Relaxed structures from a DFT study of Mo(CO)2 adsorbed on Mo(110)

They can include metastable forms and reference structures, such as a clean host or a free molecule. Learned potentials proposed many of the starting structures, and made any amorphous part.

A slab (C2Mo65O2), relaxed in rev-vdW-DF2 with the first 32 atoms held:
69
Lattice="10.9074 0 0 -3.6358 10.2836 0 0 0 22.5" pbc="T T F"
Mo 0 0 6
Mo 2.727 0 6
Mo 5.454 0 6
Mo 8.181 0 6
Mo -0.909 2.571 6
Mo 1.818 2.571 6
Mo 4.545 2.571 6
Mo 7.272 2.571 6
Mo -1.818 5.142 6
Mo 0.909 5.142 6
Mo 3.636 5.142 6
Mo 6.363 5.142 6
Mo -2.727 7.713 6
Mo 0 7.713 6
Mo 2.727 7.713 6
Mo 5.454 7.713 6
Mo 0.909 1.285 8.226
Mo 3.636 1.285 8.226
Mo 6.363 1.285 8.226
Mo 9.089 1.285 8.226
Mo 0 3.856 8.226
Mo 2.727 3.856 8.226
Mo 5.454 3.856 8.226
Mo 8.181 3.856 8.226
Mo -0.909 6.427 8.226
Mo 1.818 6.427 8.226
Mo 4.545 6.427 8.226
Mo 7.272 6.427 8.226
Mo -1.818 8.998 8.226
Mo 0.909 8.998 8.226
Mo 3.636 8.998 8.226
Mo 6.363 8.998 8.226
Mo 0.012 0.029 10.449
Mo 8.181 0 10.448
Mo -0.902 2.621 10.437
Mo 2.72 7.663 10.437
Mo 1.806 10.255 10.449
Mo 2.727 0 10.456
Mo 1.831 2.574 10.466
Mo 4.552 2.572 10.47
Mo 7.288 2.58 10.464
Mo 0.909 5.142 10.468
Mo 3.64 5.111 10.452
Mo 6.362 5.142 10.526
Mo -1.823 5.173 10.453
Mo -0.013 7.71 10.466
Mo 5.437 7.704 10.464
Mo 8.173 7.712 10.47
Mo 6.307 1.222 12.604
Mo 0.949 1.298 12.599
Mo 3.623 1.28 12.611
Mo 9.169 1.321 12.64
Mo -0.016 3.86 12.577
Mo 2.776 3.87 12.6
Mo -0.958 6.414 12.6
Mo 1.834 6.423 12.577
Mo -1.805 9.004 12.611
Mo 0.869 8.986 12.599
Mo 3.556 8.964 12.64
Mo 6.418 9.062 12.605
Mo 5.435 3.84 12.686
Mo 8.167 3.825 12.706
Mo 7.29 6.444 12.686
Mo 4.558 6.459 12.707
C 7.567 1.996 14.199
C 5.158 8.29 14.199
O 7.053 3.22 14.411
O 5.672 7.065 14.411
Mo 8.18 0.001 14.466

A slab (C2Mo65O2), relaxed in rev-vdW-DF2 with the first 32 atoms held:
69
Lattice="10.9074 0 0 -3.6358 10.2836 0 0 0 22.5" pbc="T T F"
Mo 0 0 6
Mo 2.727 0 6
Mo 5.454 0 6
Mo 8.181 0 6
Mo -0.909 2.571 6
Mo 1.818 2.571 6
Mo 4.545 2.571 6
Mo 7.272 2.571 6
Mo -1.818 5.142 6
Mo 0.909 5.142 6
Mo 3.636 5.142 6
Mo 6.363 5.142 6
Mo -2.727 7.713 6
Mo 0 7.713 6
Mo 2.727 7.713 6
Mo 5.454 7.713 6
Mo 0.909 1.285 8.226
Mo 3.636 1.285 8.226
Mo 6.363 1.285 8.226
Mo 9.089 1.285 8.226
Mo 0 3.856 8.226
Mo 2.727 3.856 8.226
Mo 5.454 3.856 8.226
Mo 8.181 3.856 8.226
Mo -0.909 6.427 8.226
Mo 1.818 6.427 8.226
Mo 4.545 6.427 8.226
Mo 7.272 6.427 8.226
Mo -1.818 8.998 8.226
Mo 0.909 8.998 8.226
Mo 3.636 8.998 8.226
Mo 6.363 8.998 8.226
Mo 1.795 2.539 10.444
Mo 9.986 2.561 10.434
Mo 6.378 5.165 10.446
Mo 2.743 7.735 10.446
Mo 5.468 7.733 10.444
Mo -0.914 10.269 10.434
Mo 5.43 0.016 10.486
Mo 8.18 0.012 10.463
Mo 4.532 2.571 10.475
Mo 7.27 2.58 10.478
Mo -1.795 5.125 10.486
Mo 0.913 5.13 10.475
Mo 3.643 5.152 10.453
Mo -2.715 7.716 10.463
Mo 0.01 7.714 10.478
Mo 7.268 10.278 10.468
Mo 0.918 1.298 12.551
Mo 6.436 1.25 12.608
Mo 9.076 1.295 12.607
Mo 2.717 3.841 12.588
Mo 8.189 3.849 12.605
Mo 7.25 6.411 12.613
Mo -0.967 6.484 12.607
Mo -1.805 8.989 12.607
Mo 0.9 9.003 12.605
Mo 3.628 8.972 12.613
Mo 6.343 8.97 12.58
Mo 5.504 3.833 12.682
Mo 4.534 6.412 12.664
Mo 1.78 6.467 12.682
Mo 3.64 1.312 12.772
Mo 0.024 3.869 12.773
C 4.222 3.06 14.184
C 1.477 5 14.184
Mo 3.542 5.01 14.561
O 3.984 1.892 14.741
O 0.456 4.386 14.741

A slab (C2Mo65O2), relaxed in rev-vdW-DF2 with the first 32 atoms held:
69
Lattice="10.9074 0 0 -3.6358 10.2836 0 0 0 22.5" pbc="T T F"
Mo 0 0 6
Mo 2.727 0 6
Mo 5.454 0 6
Mo 8.181 0 6
Mo -0.909 2.571 6
Mo 1.818 2.571 6
Mo 4.545 2.571 6
Mo 7.272 2.571 6
Mo -1.818 5.142 6
Mo 0.909 5.142 6
Mo 3.636 5.142 6
Mo 6.363 5.142 6
Mo -2.727 7.713 6
Mo 0 7.713 6
Mo 2.727 7.713 6
Mo 5.454 7.713 6
Mo 0.909 1.285 8.226
Mo 3.636 1.285 8.226
Mo 6.363 1.285 8.226
Mo 9.089 1.285 8.226
Mo 0 3.856 8.226
Mo 2.727 3.856 8.226
Mo 5.454 3.856 8.226
Mo 8.181 3.856 8.226
Mo -0.909 6.427 8.226
Mo 1.818 6.427 8.226
Mo 4.545 6.427 8.226
Mo 7.272 6.427 8.226
Mo -1.818 8.998 8.226
Mo 0.909 8.998 8.226
Mo 3.636 8.998 8.226
Mo 6.363 8.998 8.226
Mo 9.991 2.521 10.437
Mo 0.909 5.142 10.449
Mo 9.077 5.113 10.449
Mo 3.648 5.171 10.448
Mo 2.734 7.763 10.437
Mo 2.727 0 10.526
Mo 5.449 0.031 10.452
Mo 8.181 0 10.468
Mo 1.802 2.562 10.464
Mo 4.537 2.57 10.47
Mo 7.258 2.568 10.466
Mo 6.363 5.142 10.456
Mo -2.719 7.714 10.47
Mo 0.016 7.721 10.464
Mo 5.467 7.716 10.466
Mo 7.276 10.253 10.453
Mo 6.313 1.272 12.6
Mo 9.106 1.281 12.577
Mo -0.08 3.821 12.64
Mo 8.14 3.844 12.599
Mo 2.783 3.92 12.604
Mo 5.466 3.862 12.611
Mo -0.965 6.363 12.605
Mo 4.584 6.439 12.599
Mo 7.258 6.422 12.611
Mo 1.897 6.463 12.64
Mo 3.619 9.002 12.576
Mo 6.411 9.011 12.601
Mo 0.922 1.317 12.706
Mo 3.654 1.302 12.687
Mo -1.837 8.981 12.685
Mo 0.895 8.967 12.706
C 1.522 3.146 14.197
C 0.296 7.136 14.199
O 2.035 1.921 14.411
O -0.22 8.36 14.41
Mo 0.909 5.141 14.465

A slab (C2Mo65O2), relaxed in rev-vdW-DF2 with the first 32 atoms held:
69
Lattice="10.9074 0 0 -3.6358 10.2836 0 0 0 22.5" pbc="T T F"
Mo 0 0 6
Mo 2.727 0 6
Mo 5.454 0 6
Mo 8.181 0 6
Mo -0.909 2.571 6
Mo 1.818 2.571 6
Mo 4.545 2.571 6
Mo 7.272 2.571 6
Mo -1.818 5.142 6
Mo 0.909 5.142 6
Mo 3.636 5.142 6
Mo 6.363 5.142 6
Mo -2.727 7.713 6
Mo 0 7.713 6
Mo 2.727 7.713 6
Mo 5.454 7.713 6
Mo 0.909 1.285 8.226
Mo 3.636 1.285 8.226
Mo 6.363 1.285 8.226
Mo 9.089 1.285 8.226
Mo 0 3.856 8.226
Mo 2.727 3.856 8.226
Mo 5.454 3.856 8.226
Mo 8.181 3.856 8.226
Mo -0.909 6.427 8.226
Mo 1.818 6.427 8.226
Mo 4.545 6.427 8.226
Mo 7.272 6.427 8.226
Mo -1.818 8.998 8.226
Mo 0.909 8.998 8.226
Mo 3.636 8.998 8.226
Mo 6.363 8.998 8.226
Mo 1.829 2.58 10.45
Mo 4.557 2.594 10.449
Mo 9.99 2.558 10.45
Mo 0.942 5.181 10.431
Mo 3.663 5.16 10.446
Mo 8.177 7.693 10.438
Mo 7.257 10.241 10.436
Mo 4.529 10.264 10.437
Mo 2.703 0.005 10.485
Mo 5.44 0.016 10.483
Mo 7.288 2.566 10.493
Mo -1.813 5.142 10.476
Mo 6.393 5.132 10.481
Mo -0.028 7.736 10.486
Mo 2.729 7.73 10.461
Mo 5.456 7.702 10.469
Mo 0.828 1.276 12.611
Mo 6.315 1.27 12.6
Mo 5.458 3.816 12.63
Mo 0.03 3.957 12.578
Mo 1.827 6.426 12.598
Mo 4.529 6.398 12.58
Mo 7.314 6.379 12.61
Mo -0.928 6.454 12.609
Mo 0.974 8.959 12.603
Mo 3.636 9.01 12.603
Mo 6.373 9.005 12.559
Mo 3.635 1.282 12.711
Mo 9.1 1.273 12.665
Mo 2.732 3.848 12.667
Mo 8.144 3.844 12.728
Mo -1.821 9.033 12.795
C -0.423 2.604 14.091
C 2.334 0.517 14.201
O 9.201 2.423 14.45
Mo 1.624 2.474 14.563
O -1.538 9.634 14.764
